Relaxed point defects in B3NLa (I4/mmm)

Each is one defect in a periodic cell, named by the atoms that it adds and removes. Nearby atoms may have rearranged, and its site needn't be the most stable one. Unless it was free, the lattice is the bulk crystal's, which may come from another functional.

One N vacancy (B54La18N17), relaxed in r2SCAN:
89
Lattice="6.0966 6.0966 7.2338 6.0966 -6.0966 7.2338 24.3863 0 14.4676" pbc="T T T"
N 4.174 0 2.693
La 8.144 0 5.019
B 6.097 -2.078 5.982
B 6.097 2.078 5.982
B 7.319 -2.029 7.232
B 8.944 -2.025 7.203
B 6.097 -0.812 7.189
B 10.166 -0.808 7.215
B 6.097 0.812 7.189
B 10.166 0.808 7.215
B 7.319 2.029 7.232
B 8.944 2.025 7.203
B 10.171 -2.022 8.467
B 10.171 2.022 8.467
La 8.208 -3.985 9.386
La 8.208 3.985 9.386
La 8.115 0 9.454
La 12.193 0 9.453
N 10.163 -2.03 9.907
N 14.223 -2.03 9.907
N 10.163 2.03 9.907
N 14.223 2.03 9.907
N 12.193 -3.958 11.782
N 16.151 0 11.782
N 12.193 3.958 11.782
N 12.193 0 11.892
La 14.197 -2.003 12.264
La 18.29 -2.048 12.253
La 14.197 2.003 12.264
La 18.29 2.048 12.253
B 16.272 -4.079 13.178
B 16.212 0 13.216
B 20.367 0 13.216
B 16.272 4.079 13.178
B 12.193 0 13.337
B 17.482 -4.07 14.449
B 19.098 -4.07 14.449
B 16.265 -2.847 14.437
B 20.315 -2.847 14.437
B 17.478 0 14.423
B 19.101 0 14.423
B 16.265 2.847 14.437
B 20.315 2.847 14.437
B 17.482 4.07 14.449
B 19.098 4.07 14.449
B 16.26 -1.222 14.466
B 20.319 -1.222 14.466
B 15.034 0 14.521
B 21.545 0 14.521
B 16.26 1.222 14.466
B 20.319 1.222 14.466
B 13.407 0 14.621
B 23.172 0 14.621
B 20.312 -4.075 15.701
B 16.303 0 15.725
B 20.277 0 15.725
B 20.312 4.075 15.701
B 24.386 0 15.922
La 22.275 -2.111 16.62
La 22.275 2.111 16.62
La 18.29 -2.018 16.687
La 18.29 2.018 16.687
N 24.386 -4.174 17.161
N 20.212 0 17.161
N 24.386 4.174 17.161
N 22.435 -1.952 18.973
N 26.338 -1.952 18.973
N 22.435 1.952 18.973
N 26.338 1.952 18.973
La 28.48 -4.093 19.498
La 24.386 0 19.531
La 28.435 0 19.487
La 28.48 4.093 19.498
B 26.404 -2.017 20.412
B 26.404 2.017 20.412
B 27.636 -2.025 21.67
B 29.261 -2.029 21.7
B 26.413 -0.808 21.683
B 26.413 0.808 21.683
B 27.636 2.025 21.67
B 29.261 2.029 21.7
B 30.483 -3.255 21.755
B 30.483 3.255 21.755
B 30.483 -4.882 21.855
B 30.483 4.882 21.855
B 30.483 -1.987 22.958
B 30.483 1.987 22.958
La 28.465 0 23.921
N 32.622 0 26.249
